Relaxed structures: Im-3m Na(111) on Pmmn Cu3Al(100)

3 cells of Na(111) on 4 of Cu3Al(100), with [11-2] along [010]; the film is strained by +1.4% and −0.5% in the plane and +0.1% along its normal. The learned potential PET-MAD placed the film on the substrate, for up to three pairs of terminations. DFT then relaxed up to 6 Å on each side of the interface, with the rest of the substrate held and the rest of the film rigid, and the same atoms of each slab alone.

The interface (Al24Cu72Na30), relaxed in r2SCAN+rVV10:
126
Lattice="0 10.1922 0 -8.9964 -5.0961 0 0 0 35.84" pbc="T T F"
Al -5.239 -2.55 6.644
Al -5.239 2.546 6.644
Al -0.741 2.546 6.644
Al -0.741 7.642 6.644
Cu -7.488 -3.824 6.736
Cu -7.492 -1.276 6.737
Cu -2.994 -1.276 6.737
Cu -5.243 -0.002 6.736
Cu -0.745 -0.002 6.736
Cu -7.488 1.272 6.736
Cu -2.99 1.272 6.736
Cu -7.492 3.82 6.737
Cu -2.994 3.82 6.737
Cu -5.243 5.094 6.736
Cu -0.745 5.094 6.736
Cu -2.99 6.368 6.736
Cu -8.276 -2.55 8.814
Cu -6.02 -1.284 8.808
Al -8.262 0 8.8
Al -3.764 0 8.8
Cu -6.018 1.283 8.81
Cu -1.52 1.283 8.81
Cu -8.276 2.546 8.814
Cu -3.778 2.546 8.814
Cu -6.02 3.812 8.808
Cu -1.522 3.812 8.808
Al -8.262 5.096 8.8
Al -3.764 5.096 8.8
Cu -6.018 6.379 8.81
Cu -1.52 6.379 8.81
Cu -3.778 7.642 8.814
Cu -1.522 8.908 8.808
Cu -7.493 -3.826 10.88
Al -5.253 -2.547 10.882
Cu -7.493 -1.272 10.88
Cu -2.994 -1.272 10.88
Cu -5.249 -0.001 10.877
Cu -0.75 -0.001 10.877
Cu -7.493 1.27 10.88
Cu -2.995 1.27 10.88
Al -5.253 2.549 10.882
Al -0.755 2.549 10.882
Cu -7.493 3.824 10.88
Cu -2.994 3.824 10.88
Cu -5.249 5.095 10.877
Cu -0.75 5.095 10.877
Cu -2.995 6.366 10.88
Al -0.755 7.645 10.882
Al -8.267 0.009 12.944
Cu -8.257 -2.54 12.963
Cu -6.019 -1.269 12.967
Al -3.765 0.009 12.966
Cu -6.021 1.292 12.964
Cu -1.533 1.287 12.967
Cu -8.257 2.561 12.963
Cu -3.762 2.556 12.974
Cu -6.023 3.83 12.973
Cu -1.53 3.828 12.964
Al -8.272 5.109 12.971
Al -3.779 5.108 12.966
Cu -6.027 6.385 12.975
Cu -1.534 6.384 12.96
Cu -3.76 7.657 12.973
Cu -1.529 8.929 12.965
Cu -7.478 -1.264 15.022
Cu -5.21 0.003 15.024
Cu -7.462 1.251 15.017
Al -0.727 2.533 15.023
Cu -7.46 3.835 15.044
Cu -2.981 3.829 15.038
Cu -0.708 5.1 15.011
Cu -2.971 6.357 15.045
Al -0.741 7.656 15.015
Cu -7.456 -3.83 15.058
Al -5.217 -2.556 15.057
Cu -2.967 -1.266 15.062
Cu -0.728 -0.002 15.053
Cu -2.961 1.265 15.066
Al -5.226 2.557 15.061
Cu -5.228 5.096 15.061
Cu -8.286 2.489 17.02
Cu -1.518 3.807 17.038
Cu -8.287 -2.558 17.09
Cu -6.073 -1.289 17.061
Cu -6.058 1.235 17.099
Cu -3.786 2.514 17.15
Cu -1.508 6.334 17.078
Cu -3.771 7.605 17.149
Al -8.29 -0.03 17.229
Al -3.79 -0.035 17.175
Cu -1.526 1.252 17.18
Cu -6.053 3.774 17.19
Al -8.286 5.066 17.159
Al -3.788 5.063 17.174
Cu -6.039 6.349 17.192
Cu -1.537 8.866 17.176
Na -2.165 3.215 19.548
Na -5.284 -1.883 19.555
Na -8.214 3.067 19.597
Na -5.15 1.635 19.708
Na -2.292 6.722 19.7
Na -8.219 -3.321 19.763
Na -2.082 -0.115 19.952
Na -5.361 4.984 19.977
Na -8.196 0.031 20.717
Na -8.194 4.47 22.509
Na -4.967 -0.848 22.555
Na -2.389 4.233 22.554
Na -5.341 2.565 23.289
Na -2.026 7.644 23.29
Na -8.167 -2.412 23.416
Na -8.172 0.929 24.591
Na -2.175 0.929 24.591
Na -5.174 6.025 24.591
Na -5.174 -0.76 25.834
Na -8.172 4.336 25.834
Na -2.175 4.336 25.834
Na -8.171 -2.448 27.14
Na -5.172 2.648 27.14
Na -2.173 7.744 27.14
Na -8.17 0.963 28.122
Na -2.172 0.963 28.122
Na -5.171 6.059 28.122
Na -5.163 -0.715 29.295
Na -8.162 4.381 29.295
Na -2.164 4.381 29.295

The strained slab of Im-3m Na(111) alone (Na30), relaxed in r2SCAN+rVV10:
30
Lattice="0 10.1922 0 -8.9964 -5.0961 0 0 0 24" pbc="T T F"
Na -5.184 -0.875 6.743
Na -8.174 4.231 6.744
Na -2.188 4.234 6.739
Na -8.183 -2.54 8.007
Na -5.178 2.548 8.003
Na -2.179 7.653 8.005
Na -8.177 0.863 8.9
Na -2.178 0.861 8.9
Na -5.178 5.958 8.9
Na -5.178 -0.823 10.239
Na -8.177 4.272 10.239
Na -2.181 4.273 10.239
Na -8.177 -2.509 11.525
Na -5.179 2.589 11.525
Na -2.179 7.684 11.53
Na -8.175 0.905 12.557
Na -2.178 0.905 12.557
Na -5.176 6.001 12.557
Na -5.176 -0.784 13.8
Na -8.175 4.312 13.8
Na -2.177 4.312 13.8
Na -8.173 -2.472 15.106
Na -5.175 2.624 15.106
Na -2.176 7.72 15.106
Na -8.172 0.939 16.088
Na -2.175 0.939 16.088
Na -5.174 6.035 16.088
Na -5.165 -0.739 17.261
Na -8.164 4.357 17.261
Na -2.167 4.357 17.261
